Relaxed structures from a DFT study of an O vacancy in amorphous In-Ga-Zn oxide (In:Ga:Zn = 3:2:1)

They can include metastable forms and reference structures, such as a clean host or a free molecule. Learned potentials proposed many of the starting structures, and made any amorphous part.

A periodic cell (Ga24In36O101Zn12, charge +2), relaxed in HSE06:
173
Lattice="13.0751 0 0 0 13.0751 0 0 0 13.0751" pbc="T T T"
O 8.678 9.42 0.024
O 10.029 2.986 0.069
O 6.44 2.942 0.177
O 11.696 0.325 0.396
In 9.951 5.021 0.406
Zn 0.08 7.28 0.453
In 7.923 7.47 0.488
Zn 2.556 2.607 0.674
O 1.085 1.219 0.81
In 8.227 2.122 0.77
In 12.18 2.263 0.786
O 1.206 11.636 0.751
O 7.689 5.442 0.891
O 4.292 6.067 0.874
O 10.021 6.979 0.883
O 6.041 8.59 0.944
O 10.708 11.059 1.046
In 7.091 12.266 1
O 0.282 3.844 1.241
In 5.795 4.563 1.309
O 3.197 9.068 1.326
O 3.503 0.108 1.535
In 12.695 10.527 1.55
Ga 4.53 7.742 1.606
Ga 9.347 9.901 1.716
O 9.023 0.442 1.767
O 6.539 0.844 2.119
O 3.959 3.204 2.099
Ga 1.713 12.973 2.104
O 0.392 6.837 2.294
O 7.86 10.928 2.32
Zn 4.72 1.351 2.36
O 10.896 4.881 2.449
In 10.847 12.866 2.428
O 8.513 8.289 2.508
O 8.523 2.978 2.692
Ga 3.351 10.295 2.738
O 11.699 1.898 2.938
In 12.973 4.938 2.921
O 12.774 12.298 2.902
In 6.682 9.199 3.045
O 5.114 10.674 3.021
In 9.971 6.773 3.053
O 5.351 7.585 3.295
Zn 10.304 3.314 3.426
O 5.731 4.733 3.434
O 12.997 9.594 3.446
O 2.26 11.615 3.374
O 10.151 10.228 3.472
In 8.06 1.05 3.638
O 1.56 1.185 3.562
O 1.712 4.359 3.743
Ga 3.562 4.157 3.766
Zn 7.599 4.286 3.842
In 1.201 7.907 3.766
O 2.904 9.013 4.007
Ga 12.923 1.411 4.225
Zn 8.622 11.288 4.213
O 4.638 0.633 4.349
O 8.803 5.69 4.339
O 9.829 12.935 4.322
Ga 11.373 9.389 4.481
Ga 5.429 6.266 4.599
O 11.247 7.588 4.622
In 0.572 11.42 4.646
In 5.489 11.771 4.701
Ga 2.909 1.176 4.777
O 7.231 9.99 4.918
O 7.339 2.553 4.997
O 3.744 5.669 4.966
O 7.27 12.709 5.042
O 12.25 4.944 5.068
O 3.613 2.866 5.168
O 10.229 2.756 5.303
O 12.671 0.072 5.545
Zn 1.258 4.247 5.558
O 0.129 2.567 5.707
O 1.244 7.253 5.657
In 5.476 2.082 5.821
Ga 3.037 9.544 5.752
O 11.832 10.59 5.828
O 6.535 6.224 6.038
O 4.244 10.96 6.123
Ga 11.625 3.55 6.161
O 1.469 10.357 6.197
In 10.73 12.528 6.169
O 2.311 0.332 6.263
Ga 8.64 2.72 6.333
In 8.645 6.341 6.3
In 12.421 6.605 6.339
O 3.974 8.277 6.639
Ga 8.025 9.765 6.572
O 9.037 8.326 6.814
In 2.941 6.424 6.924
O 9.161 11.266 6.894
Zn 0.69 1.085 7.004
O 8.634 4.355 7.037
O 5.552 0.344 7.211
O 8.85 1.154 7.237
O 1.158 5.131 7.235
In 7.484 12.576 7.266
O 6.129 3.043 7.498
O 10.546 6.304 7.591
In 13.02 10.157 7.592
O 6.751 10.544 7.647
In 3.579 12.454 7.571
Zn 6.239 5.037 7.677
O 12.731 8.062 7.84
In 5.017 9.528 7.926
O 11.54 3.77 7.95
O 4.337 5.349 8.099
O 11.046 12.984 8.212
In 10.486 8.181 8.502
O 0.514 1.748 8.764
In 0.382 3.909 8.796
O 3.561 10.76 8.8
O 0.835 11.702 8.785
In 9.562 4.678 8.879
O 7.677 5.894 8.877
O 2.645 7.406 8.938
O 11.363 10.079 8.862
O 3.563 0.841 9.017
Ga 9.666 1.068 9.03
In 5.466 1.724 8.954
Zn 9.902 11.336 8.973
O 5.613 8.037 9.244
O 8.394 12.682 9.313
In 0.728 7.455 9.583
O 9.37 2.756 9.663
O 2.243 3.726 9.721
Ga 3.877 4.553 9.664
O 8.795 8.53 9.684
In 12.606 0.109 9.754
Ga 7.301 7.398 9.798
Ga 2.09 10.906 9.912
O 0.033 5.551 10.089
Ga 4.062 7.51 10.106
O 5.031 3.281 10.237
In 2.37 1.804 10.363
O 1.042 9.395 10.433
O 11.662 7.827 10.46
O 6.063 0.702 10.677
O 10.745 0.771 10.663
Ga 7.309 12.482 10.846
O 10.097 5.104 10.941
O 7.062 10.649 10.903
O 4.069 5.883 10.973
Ga 11.594 6.083 11.017
O 9.99 10.712 10.991
O 1.098 0.437 11.127
In 12.028 9.799 11.078
Zn 10.633 2.809 11.168
Ga 8.553 9.546 11.246
O 3.997 8.697 11.52
O 12.37 11.764 11.524
O 7.148 7.924 11.585
O 2.734 11.172 11.616
Zn 5.413 2.26 11.821
O 12.507 3.025 11.787
O 3.569 1.589 12.172
In 5.727 9.597 12.152
In 10.338 12.397 12.218
O 1.771 7.161 12.433
O 8.251 12.954 12.4
Ga 0.405 4.399 12.513
Ga 3.071 5.882 12.532
In 2.144 9.27 12.461
O 2.234 4.255 12.587
In 3.749 12.64 12.639
O 12.215 5.77 12.725
Ga 0.383 12.882 12.684
O 5.493 11.559 12.96
O 13.032 9.178 13.057

A periodic cell (Ga24In36O101Zn12, charge +2), relaxed in r2SCAN:
173
Lattice="13.0751 0 0 0 13.0751 0 0 0 13.0751" pbc="T T T"
O 9.957 2.94 0.027
O 8.604 9.425 0.045
O 6.43 2.948 0.181
In 9.855 4.95 0.421
Zn 0.056 7.264 0.442
O 11.453 0.325 0.547
In 7.895 7.442 0.515
O 1.113 0.955 0.713
In 8.2 2.017 0.739
In 12.303 2.103 0.659
Zn 2.451 2.655 0.706
O 9.994 6.931 0.849
O 1.305 11.344 0.836
O 4.228 6.055 0.904
O 7.641 5.422 0.981
O 6.019 8.554 0.991
O 10.662 10.992 1.053
In 7.092 12.229 1.075
O 0.46 3.668 1.171
In 5.738 4.53 1.343
O 3.177 9.031 1.358
O 3.543 0.009 1.486
In 12.623 10.488 1.598
Ga 4.506 7.714 1.659
Ga 9.331 9.866 1.755
O 8.916 0.34 1.851
O 6.469 0.849 2.119
O 3.913 3.186 2.09
Ga 1.752 12.88 2.101
Zn 4.652 1.33 2.345
O 0.366 6.773 2.27
O 10.912 4.823 2.412
O 7.838 10.868 2.387
O 8.534 8.255 2.537
In 10.816 12.863 2.479
O 8.5 2.955 2.666
Ga 3.335 10.29 2.747
In 12.987 4.82 2.83
O 11.738 1.914 2.917
O 12.793 12.269 2.905
In 10.013 6.73 3.045
O 5.107 10.64 3.041
In 6.679 9.155 3.103
O 5.337 7.549 3.34
Zn 10.297 3.247 3.377
O 1.574 1.2 3.494
O 5.667 4.692 3.489
O 12.986 9.553 3.495
O 10.153 10.241 3.521
O 2.311 11.637 3.458
In 7.992 1.052 3.663
O 1.727 4.394 3.727
Ga 3.579 4.159 3.783
Zn 7.585 4.275 3.812
In 1.19 7.837 3.754
O 2.877 8.995 4.01
Ga 12.941 1.402 4.2
O 8.796 5.664 4.319
Zn 8.607 11.285 4.25
O 4.626 0.639 4.354
O 9.801 12.943 4.367
Ga 11.356 9.369 4.535
Ga 5.407 6.252 4.663
O 11.217 7.564 4.671
In 0.568 11.403 4.678
In 5.448 11.761 4.721
Ga 2.888 1.174 4.755
O 7.306 2.574 5.011
O 12.26 4.956 5.039
O 3.711 5.673 5.012
O 7.228 9.973 4.973
O 7.241 12.695 5.076
O 3.568 2.87 5.19
O 10.21 2.76 5.279
O 12.661 0.081 5.542
Zn 1.25 4.264 5.538
O 0.14 2.579 5.675
O 1.25 7.347 5.706
Ga 2.997 9.495 5.763
In 5.44 2.089 5.857
O 11.826 10.583 5.875
Ga 11.62 3.559 6.117
O 6.544 6.236 6.07
O 2.27 0.321 6.231
O 4.223 10.925 6.161
In 10.718 12.543 6.198
Ga 8.637 2.728 6.328
In 8.668 6.351 6.279
O 1.489 10.39 6.266
In 12.443 6.596 6.377
O 3.981 8.258 6.648
Ga 8.029 9.769 6.627
O 9.056 8.334 6.853
Zn 0.672 1.105 6.986
O 8.573 4.362 7.043
In 2.917 6.431 6.957
O 9.16 11.273 6.973
O 5.5 0.33 7.243
O 8.848 1.154 7.23
O 1.1 5.165 7.218
In 7.451 12.584 7.292
O 6.109 3.021 7.557
O 10.538 6.291 7.613
In 13.015 10.144 7.638
In 3.501 12.435 7.573
Zn 6.269 5.017 7.691
O 6.756 10.553 7.704
O 11.489 3.757 7.917
O 12.727 8.042 7.924
In 5.006 9.545 7.924
O 4.366 5.38 8.093
O 11.012 12.989 8.247
In 10.492 8.172 8.546
O 0.489 1.798 8.72
In 0.328 3.935 8.789
O 0.823 11.748 8.791
In 9.545 4.688 8.88
O 7.658 5.9 8.905
O 11.354 10.09 8.924
O 3.57 10.779 8.874
O 3.495 0.831 9.032
Ga 9.621 1.085 9.045
In 5.409 1.682 9.002
O 2.615 7.427 8.971
Zn 9.876 11.353 8.992
O 5.591 8.088 9.297
O 8.312 12.739 9.358
O 2.242 3.812 9.649
O 9.305 2.769 9.674
Ga 3.885 4.629 9.669
In 0.725 7.456 9.721
O 8.793 8.514 9.749
In 12.569 0.173 9.756
Ga 7.269 7.395 9.832
Ga 2.071 10.941 9.918
O 4.992 3.297 10.24
O 0.008 5.517 10.18
Ga 4.017 7.613 10.152
In 2.348 1.903 10.347
O 11.662 7.817 10.527
O 1.049 9.454 10.504
O 10.704 0.783 10.677
O 5.844 0.598 10.822
O 7.059 10.646 10.912
Ga 7.247 12.49 10.902
O 10.051 5.1 10.971
O 4.091 5.964 10.991
O 9.98 10.764 11.013
O 0.976 0.653 11.106
Ga 11.548 6.075 11.095
In 11.999 9.817 11.126
Zn 10.57 2.82 11.179
Ga 8.559 9.573 11.273
O 3.901 8.899 11.495
O 7.077 7.87 11.622
O 12.447 11.774 11.601
O 12.467 3.027 11.738
O 2.501 11.503 11.655
Zn 5.34 2.379 11.864
O 3.503 1.705 12.202
In 5.744 9.549 12.182
In 10.334 12.428 12.253
Ga 0.406 4.388 12.43
O 1.74 7.216 12.37
O 8.201 13.022 12.434
O 2.24 4.282 12.487
Ga 3.04 5.925 12.524
Ga 0.855 12.556 12.493
In 3.992 12.778 12.528
In 2.076 9.381 12.567
O 12.214 5.716 12.788
O 5.524 11.5 12.994
O 12.938 9.14 13.071

A periodic cell (Ga24In36O101Zn12, charge +2), relaxed in HSE06:
173
Lattice="13.0751 0 0 0 13.0751 0 0 0 13.0751" pbc="T T T"
O 8.66 9.415 0.04
O 10.011 2.981 0.085
O 6.422 2.938 0.194
O 11.678 0.321 0.412
In 9.933 5.017 0.422
Zn 0.062 7.276 0.47
In 7.905 7.465 0.504
Zn 2.538 2.603 0.69
O 1.067 1.215 0.826
In 8.209 2.117 0.786
In 12.162 2.259 0.803
O 1.188 11.632 0.767
O 7.671 5.437 0.906
O 4.274 6.062 0.89
O 10.003 6.974 0.899
O 6.023 8.585 0.96
In 7.074 12.261 1.016
O 10.69 11.055 1.062
O 0.264 3.84 1.258
In 5.777 4.559 1.325
O 3.179 9.063 1.343
O 3.485 0.104 1.551
Ga 4.513 7.737 1.623
In 12.678 10.522 1.566
Ga 9.329 9.896 1.733
O 9.005 0.437 1.784
O 6.521 0.84 2.135
O 3.941 3.199 2.115
Ga 1.695 12.969 2.12
O 0.372 6.833 2.311
O 7.842 10.924 2.337
Zn 4.702 1.347 2.377
In 10.829 12.861 2.444
O 10.878 4.877 2.465
O 8.495 8.284 2.524
O 8.505 2.974 2.708
Ga 3.333 10.291 2.755
In 12.955 4.934 2.938
O 12.757 12.294 2.918
O 11.681 1.894 2.954
O 5.096 10.669 3.038
In 9.954 6.768 3.07
In 6.664 9.194 3.061
O 5.333 7.581 3.311
Zn 10.286 3.31 3.442
O 5.714 4.729 3.45
O 2.242 11.611 3.39
O 12.979 9.59 3.463
O 10.133 10.223 3.489
O 1.542 1.18 3.579
In 8.043 1.046 3.654
Ga 3.544 4.153 3.782
O 1.694 4.356 3.76
In 1.183 7.902 3.783
Zn 7.581 4.282 3.858
O 2.886 9.008 4.024
Ga 12.905 1.407 4.241
Zn 8.604 11.283 4.229
O 9.811 12.931 4.338
O 4.62 0.629 4.365
O 8.785 5.685 4.355
Ga 11.355 9.384 4.498
Ga 5.412 6.261 4.616
O 11.229 7.584 4.639
In 0.554 11.416 4.663
In 5.471 11.767 4.717
Ga 2.891 1.172 4.793
O 7.213 9.985 4.935
O 7.321 2.549 5.013
O 3.726 5.665 4.983
O 12.232 4.94 5.085
O 7.252 12.704 5.058
O 3.595 2.861 5.184
O 10.211 2.752 5.319
O 12.653 0.068 5.561
Zn 1.24 4.243 5.574
O 0.111 2.563 5.723
O 1.226 7.248 5.673
In 5.458 2.077 5.837
Ga 3.019 9.539 5.768
O 11.815 10.586 5.844
O 6.517 6.22 6.054
O 4.226 10.956 6.14
Ga 11.607 3.546 6.177
O 1.452 10.352 6.213
In 10.712 12.524 6.186
O 2.293 0.328 6.279
Ga 8.623 2.716 6.349
In 8.628 6.337 6.316
In 12.404 6.601 6.356
Ga 8.008 9.761 6.588
O 3.956 8.273 6.655
O 9.02 8.322 6.83
In 2.923 6.419 6.94
O 9.143 11.262 6.91
Zn 0.672 1.08 7.02
O 8.616 4.351 7.053
O 5.535 0.34 7.227
O 8.832 1.15 7.253
O 1.141 5.127 7.251
In 7.466 12.571 7.282
O 6.111 3.039 7.514
O 10.528 6.3 7.607
In 13.002 10.153 7.609
In 3.561 12.45 7.587
Zn 6.221 5.033 7.693
O 6.733 10.54 7.663
O 12.713 8.058 7.857
In 5 9.523 7.942
O 11.522 3.766 7.966
O 4.319 5.345 8.116
O 11.028 12.98 8.228
In 10.469 8.176 8.519
O 0.496 1.744 8.781
In 0.364 3.905 8.813
O 3.543 10.756 8.816
O 0.817 11.698 8.801
In 9.544 4.674 8.896
O 7.659 5.89 8.894
O 11.345 10.075 8.878
O 3.545 0.836 9.033
Ga 9.649 1.064 9.046
In 5.448 1.719 8.97
O 2.627 7.401 8.954
Zn 9.884 11.332 8.989
O 5.595 8.033 9.261
O 8.376 12.677 9.329
In 0.71 7.45 9.599
O 9.352 2.751 9.679
O 2.225 3.721 9.738
Ga 3.859 4.549 9.68
O 8.777 8.526 9.701
In 12.589 0.104 9.77
Ga 7.283 7.393 9.814
Ga 2.072 10.901 9.929
O 0.015 5.547 10.105
Ga 4.044 7.505 10.122
O 5.013 3.277 10.253
In 2.352 1.799 10.38
O 1.024 9.39 10.449
O 11.644 7.822 10.476
O 6.046 0.698 10.693
O 10.727 0.766 10.679
O 7.044 10.644 10.92
Ga 7.292 12.477 10.862
O 10.079 5.1 10.957
O 4.051 5.878 10.99
Ga 11.576 6.079 11.033
O 9.972 10.708 11.007
O 1.08 0.433 11.144
In 12.01 9.794 11.095
Zn 10.615 2.804 11.184
Ga 8.536 9.542 11.262
O 3.979 8.693 11.537
O 12.353 11.759 11.541
O 7.13 7.92 11.601
O 2.716 11.167 11.632
Zn 5.396 2.255 11.837
O 12.489 3.021 11.804
O 3.551 1.584 12.188
In 5.709 9.593 12.169
In 10.32 12.392 12.235
O 1.753 7.156 12.45
O 8.234 12.95 12.417
Ga 0.387 4.395 12.529
Ga 3.054 5.878 12.548
In 2.127 9.266 12.478
O 2.217 4.251 12.603
O 12.198 5.766 12.741
In 3.731 12.635 12.655
Ga 0.365 12.878 12.7
O 5.475 11.554 12.977
O 13.014 9.174 13.073

A periodic cell (Ga24In36O101Zn12), relaxed in r2SCAN:
173
Lattice="13.0751 0 0 0 13.0751 0 0 0 13.0751" pbc="T T T"
O 9.745 2.892 0.041
O 6.41 3.139 0.047
O 11.682 0.558 0.406
In 7.801 7.411 0.361
Zn 2.569 2.608 0.576
Zn 12.632 7.534 0.648
In 8.02 1.941 0.811
O 4.142 6.141 0.817
O 1.112 11.714 0.776
O 1.102 1.33 0.927
O 6.022 8.637 0.893
In 12.328 2.491 0.995
In 9.334 4.682 1.003
O 10.726 11.191 1.044
In 7.036 12.115 1.086
O 3.186 9.131 1.24
In 5.54 4.538 1.319
O 7.377 5.567 1.332
Ga 4.496 7.801 1.549
O 3.455 0.089 1.558
Ga 9.638 9.689 1.637
In 12.656 10.395 1.62
O 11.203 8.465 1.717
O 6.418 0.869 1.751
O 8.986 0.464 2.049
O 3.887 3.212 2.062
In 0.205 4.812 2.095
O 0.727 6.809 2.072
O 8.025 10.784 2.243
Ga 1.663 12.948 2.175
Zn 4.691 1.358 2.323
O 8.553 8.116 2.341
O 10.935 5.208 2.369
In 10.949 12.921 2.394
O 8.602 3.26 2.563
Ga 3.402 10.307 2.696
O 5.209 10.706 2.876
O 11.717 1.805 3.03
In 6.798 9.15 2.965
O 12.838 12.207 2.977
In 10.24 7.078 3.076
O 5.344 7.629 3.241
O 2.355 11.62 3.431
O 5.543 4.758 3.495
O 0.053 9.515 3.568
O 10.16 10.102 3.6
O 1.574 1.169 3.657
O 1.662 4.426 3.652
Zn 7.498 4.474 3.657
Ga 3.524 4.216 3.823
In 1.31 7.756 3.751
In 8.695 1.358 3.92
Zn 10.353 4.188 3.942
O 2.964 9.012 3.981
Zn 8.721 11.355 4.088
O 8.963 5.7 4.237
O 4.703 0.654 4.308
Ga 12.91 1.339 4.314
O 10.074 12.837 4.428
Ga 5.339 6.367 4.6
Ga 11.484 9.376 4.584
In 5.646 11.795 4.567
In 0.684 11.293 4.719
Ga 2.971 1.173 4.801
O 7.294 2.663 4.837
O 11.266 7.59 4.873
O 7.284 10.019 4.853
O 3.644 5.787 4.971
O 7.412 12.786 4.989
O 10.009 2.676 5.198
O 3.655 2.895 5.158
Zn 0.847 4.258 5.34
O 11.874 4.809 5.287
O 12.866 13.034 5.645
O 1.182 7.238 5.687
Ga 3.161 9.575 5.722
In 5.505 2.119 5.795
O 13.067 2.491 5.807
O 6.62 6.293 5.909
O 11.996 10.473 5.989
O 4.394 11.005 6.021
In 8.79 6.417 6.204
Ga 11.384 3.312 6.311
O 1.62 10.327 6.32
In 10.931 12.323 6.251
O 2.582 0.492 6.433
Ga 8.313 2.874 6.42
In 12.399 6.538 6.471
Ga 8.076 9.792 6.516
O 4.042 8.223 6.565
O 9.003 4.453 6.862
In 2.813 6.419 6.923
O 9.031 8.341 6.894
O 9.219 11.251 6.953
Zn 0.809 0.94 7.059
O 1.005 5.038 7.129
O 8.747 1.255 7.204
In 7.536 12.586 7.204
O 6.521 3.262 7.282
O 5.688 0.603 7.377
Zn 6.209 5.287 7.576
O 6.778 10.563 7.604
In 3.91 12.472 7.586
O 10.572 6.307 7.686
In 5.083 9.452 7.885
In 0.204 9.991 7.863
O 4.318 5.263 7.962
O 12.784 7.93 8.049
O 11.38 3.418 8.124
O 11.009 13.048 8.25
In 10.554 8.147 8.63
In 0.364 3.83 8.73
O 3.591 10.649 8.662
O 0.621 1.722 8.769
In 9.569 4.639 8.847
O 0.793 11.824 8.786
O 7.656 5.847 8.855
O 2.572 7.265 8.925
O 11.383 10.077 8.888
Ga 9.611 1.16 9
Zn 9.921 11.361 8.975
In 6.601 2.146 9.072
O 5.587 7.887 9.144
O 8.394 12.715 9.314
O 3.291 0.029 9.477
O 8.637 2.709 9.451
Ga 3.935 4.484 9.562
O 2.317 3.643 9.675
In 12.569 0.204 9.794
Ga 7.273 7.349 9.805
O 8.785 8.463 9.765
Ga 2.331 11.462 9.814
In 0.709 7.332 9.924
O 5.092 3.164 10.04
Ga 4.011 7.436 10.054
O 0.174 5.322 10.179
O 0.931 9.452 10.249
In 2.461 1.711 10.272
O 10.664 1.065 10.62
O 6.216 0.81 10.66
O 10.377 4.779 10.704
O 11.506 7.763 10.67
O 4.08 5.772 10.933
O 7.092 10.65 10.877
Ga 7.347 12.489 10.891
In 12.048 9.876 11.048
O 9.972 10.836 10.966
O 1.04 0.577 11.22
Ga 8.617 9.598 11.231
Zn 10.643 2.926 11.369
O 3.973 8.681 11.415
O 6.924 7.836 11.548
O 12.284 11.91 11.521
Ga 10.886 6.276 11.63
O 2.727 11.205 11.593
Zn 5.403 2.277 11.772
Ga 0.317 4.644 11.895
O 12.523 3.05 11.988
O 1.729 7.178 11.956
In 5.678 9.599 12.067
O 3.582 1.641 12.164
In 2.085 9.288 12.261
In 10.339 12.524 12.256
Ga 2.963 5.916 12.443
O 8.252 12.937 12.506
In 3.717 12.653 12.665
O 1.961 4.39 12.801
O 12.302 5.872 12.791
Ga 0.31 13.002 12.756
O 9.554 6.383 12.887
O 0.036 9.282 12.943
O 5.486 11.562 12.868
O 8.785 9.29 13.02

A periodic cell (Ga24In36O101Zn12), relaxed in HSE06:
173
Lattice="13.0751 0 0 0 13.0751 0 0 0 13.0751" pbc="T T T"
O 9.638 2.921 0.007
O 6.376 3.141 0.073
O 11.676 0.576 0.403
In 7.805 7.411 0.358
Zn 2.593 2.602 0.572
Zn 12.623 7.542 0.678
In 7.99 1.963 0.845
O 4.145 6.139 0.813
O 1.08 11.73 0.779
O 1.117 1.329 0.928
O 6.021 8.628 0.89
In 12.383 2.49 1.028
In 9.316 4.689 1.005
O 10.721 11.204 1.049
In 7.052 12.102 1.036
O 3.187 9.117 1.25
In 5.539 4.551 1.321
O 7.372 5.575 1.324
O 3.452 0.074 1.546
Ga 4.5 7.796 1.548
Ga 9.629 9.697 1.638
In 12.642 10.415 1.613
O 6.402 0.835 1.673
O 11.186 8.479 1.729
O 8.984 0.495 2.071
O 3.908 3.202 2.067
In 0.231 4.81 2.135
O 0.7 6.807 2.118
O 8.008 10.79 2.224
Ga 1.67 12.938 2.168
Zn 4.701 1.335 2.315
O 8.543 8.123 2.338
O 10.891 5.232 2.366
In 10.942 12.936 2.383
O 8.582 3.268 2.572
Ga 3.396 10.28 2.711
O 5.193 10.681 2.907
O 11.731 1.793 3.026
In 6.793 9.155 2.955
O 12.817 12.215 2.984
In 10.223 7.096 3.079
O 5.34 7.634 3.243
O 2.33 11.592 3.41
O 5.545 4.77 3.488
O 0.034 9.536 3.557
O 10.137 10.117 3.596
O 1.59 1.14 3.663
O 1.698 4.411 3.663
Zn 7.501 4.485 3.671
Ga 3.553 4.203 3.838
In 1.27 7.788 3.771
In 8.736 1.389 3.934
Zn 10.355 4.246 3.971
O 2.939 9.002 4.001
Zn 8.703 11.38 4.069
O 4.714 0.632 4.299
Ga 12.923 1.315 4.302
O 8.956 5.728 4.261
O 10.075 12.857 4.432
Ga 5.336 6.37 4.599
Ga 11.466 9.394 4.567
In 5.647 11.776 4.577
In 0.673 11.298 4.71
Ga 2.992 1.164 4.799
O 7.284 10.013 4.838
O 7.313 2.649 4.856
O 11.276 7.609 4.854
O 3.667 5.763 5.005
O 7.401 12.776 4.991
O 10.022 2.709 5.21
O 3.703 2.87 5.154
O 11.9 4.824 5.287
Zn 0.874 4.274 5.351
O 12.863 13.032 5.645
O 1.175 7.194 5.677
Ga 3.15 9.585 5.734
In 5.534 2.078 5.795
O 0.009 2.49 5.778
O 6.612 6.289 5.91
O 11.981 10.481 5.976
O 4.37 11.016 6.012
In 8.763 6.426 6.223
In 10.926 12.322 6.242
Ga 11.425 3.317 6.297
O 1.587 10.313 6.305
O 2.593 0.494 6.431
Ga 8.321 2.876 6.441
In 12.393 6.55 6.47
Ga 8.071 9.795 6.5
O 4.023 8.241 6.588
O 8.972 4.469 6.879
In 2.822 6.418 6.933
O 9.007 8.341 6.901
O 9.212 11.252 6.938
Zn 0.821 0.967 7.038
O 1.023 5.036 7.142
O 8.752 1.248 7.201
In 7.54 12.585 7.193
O 6.522 3.232 7.289
O 5.688 0.574 7.355
Zn 6.212 5.274 7.579
O 6.763 10.562 7.573
In 3.915 12.476 7.582
O 10.569 6.326 7.672
In 0.179 9.986 7.845
In 5.085 9.451 7.894
O 4.325 5.275 7.983
O 12.789 7.928 8.049
O 11.416 3.458 8.099
O 11.013 13.036 8.239
In 10.546 8.14 8.643
In 0.393 3.829 8.732
O 3.606 10.66 8.655
O 0.604 1.718 8.759
In 9.594 4.648 8.836
O 0.779 11.781 8.816
O 7.66 5.852 8.863
O 2.57 7.264 8.928
O 11.379 10.057 8.88
Ga 9.617 1.142 8.994
Zn 9.928 11.352 8.964
In 6.639 2.183 9.099
O 5.584 7.904 9.16
O 8.402 12.705 9.3
O 8.672 2.71 9.428
O 3.266 0.022 9.461
O 2.359 3.591 9.638
Ga 3.953 4.476 9.57
In 12.567 0.194 9.783
Ga 7.27 7.348 9.811
O 8.783 8.458 9.778
Ga 2.338 11.448 9.807
In 0.714 7.321 9.922
O 5.161 3.214 10.066
Ga 4.004 7.438 10.059
O 0.229 5.303 10.19
In 2.445 1.683 10.277
O 0.925 9.419 10.276
O 6.252 0.82 10.644
O 10.67 1.058 10.607
O 10.401 4.789 10.68
O 11.495 7.765 10.662
O 4.065 5.776 10.93
O 7.1 10.645 10.883
Ga 7.364 12.483 10.874
In 12.06 9.872 11.044
O 9.99 10.828 10.964
O 0.988 0.624 11.222
Ga 8.63 9.604 11.233
Zn 10.619 2.925 11.39
O 3.971 8.706 11.4
O 12.284 11.906 11.518
Ga 10.874 6.282 11.627
O 6.918 7.822 11.555
O 2.694 11.216 11.598
Zn 5.406 2.271 11.773
Ga 0.3 4.655 11.92
O 12.481 3.082 12.05
O 1.746 7.181 11.957
O 3.587 1.604 12.148
In 5.689 9.577 12.061
In 10.352 12.525 12.245
In 2.079 9.28 12.253
Ga 2.962 5.91 12.444
O 8.273 12.899 12.487
In 3.728 12.626 12.671
O 1.961 4.386 12.793
O 12.299 5.909 12.774
Ga 0.296 13.011 12.753
O 9.534 6.37 12.869
O 5.483 11.533 12.859
O 0.04 9.287 12.96
O 8.785 9.285 13.017
